Relaxed structures from a DFT study of these cases:
- tricarbonyl(1,3-cyclohexadiene)ruthenium adsorbed on bare Cu(111)
- the reaction Ru(chd)(CO)3 → Ru(CO)3* + chd* (Ru(chd)(CO)3 = tricarbonyl(1,3-cyclohexadiene)ruthenium) on bare Cu(111)
- the reaction Ru(chd)(CO)3 → Ru(chd)(CO)2* + CO* (Ru(chd)(CO)3 = tricarbonyl(1,3-cyclohexadiene)ruthenium) on bare Cu(111)
- the reaction Ru(chd)(CO)3 → RuC8H7O2* + H* + CO* (in which further bonds part too; Ru(chd)(CO)3 = tricarbonyl(1,3-cyclohexadiene)ruthenium) on bare Cu(111)

They can include metastable forms and reference structures, such as a clean host or a free molecule. Learned potentials proposed many of the starting structures, and made any amorphous part.

A slab (C9Cu64H8O3Ru), relaxed in r2SCAN+rVV10 with the first 32 atoms held:
85
Lattice="10.07 0 0 -5.035 8.7209 0 0 0 27.5" pbc="T T F"
Cu 0 1.454 6
Cu 2.518 1.454 6
Cu 5.035 1.454 6
Cu 7.553 1.454 6
Cu -1.259 3.634 6
Cu 1.259 3.634 6
Cu 3.776 3.634 6
Cu 6.294 3.634 6
Cu -2.517 5.814 6
Cu 0 5.814 6
Cu 2.517 5.814 6
Cu 5.035 5.814 6
Cu -3.776 7.994 6
Cu -1.259 7.994 6
Cu 1.259 7.994 6
Cu 3.776 7.994 6
Cu 1.259 0.727 8.055
Cu 3.776 0.727 8.055
Cu 6.294 0.727 8.055
Cu 8.811 0.727 8.055
Cu 0 2.907 8.055
Cu 2.517 2.907 8.055
Cu 5.035 2.907 8.055
Cu 7.552 2.907 8.055
Cu -1.259 5.087 8.055
Cu 1.259 5.087 8.055
Cu 3.776 5.087 8.055
Cu 6.294 5.087 8.055
Cu -2.518 7.267 8.055
Cu 0 7.267 8.055
Cu 2.518 7.267 8.055
Cu 5.035 7.267 8.055
Cu 10.06 0.003 10.089
Cu 1.25 2.185 10.083
Cu 3.77 2.183 10.085
Cu 6.302 2.184 10.126
Cu 8.797 2.187 10.12
Cu -0.013 4.364 10.09
Cu 2.508 4.372 10.068
Cu 5.034 4.359 10.091
Cu 7.545 4.355 10.123
Cu -3.767 6.532 10.108
Cu -1.281 6.531 10.108
Cu 1.251 6.575 10.113
Cu 3.768 6.555 10.081
Cu -2.522 8.718 10.087
Cu 0.008 8.716 10.119
Cu 7.532 0.031 10.162
Cu 0.03 1.439 12.099
Cu 2.502 1.44 12.119
Cu 4.988 1.451 12.09
Cu 1.279 3.636 12.09
Cu 3.723 3.636 12.092
Cu -0.001 5.839 12.105
Cu 2.512 5.81 12.082
Cu 5.018 5.836 12.102
Cu -3.772 7.982 12.135
Cu -1.288 7.978 12.125
Cu 3.795 7.989 12.111
Cu 6.204 3.638 12.162
Cu -1.188 3.656 12.17
Cu -2.531 5.773 12.222
Cu 7.584 1.503 12.283
Cu 1.236 8.019 12.285
H 3.287 7.815 14.183
C 5.577 3.619 14.319
H 5.004 1.25 14.404
Ru 7.516 3.507 14.359
C 2.543 8.594 14.389
C -0.623 3.689 14.498
H 0.962 7.182 14.596
C 1.221 8.236 14.558
O 4.496 3.787 14.722
C 8.104 1.143 14.845
H 9.186 1.211 14.814
O 0.444 3.835 14.922
C 5.343 0.539 15.172
C -2.653 4.97 15.521
H 4.435 0.068 15.553
C 7.405 1.879 15.851
O -2.687 5.871 16.236
C 6.065 1.324 16.282
H 5.404 2.107 16.659
H 8.02 2.238 16.671
H 6.253 0.645 17.126
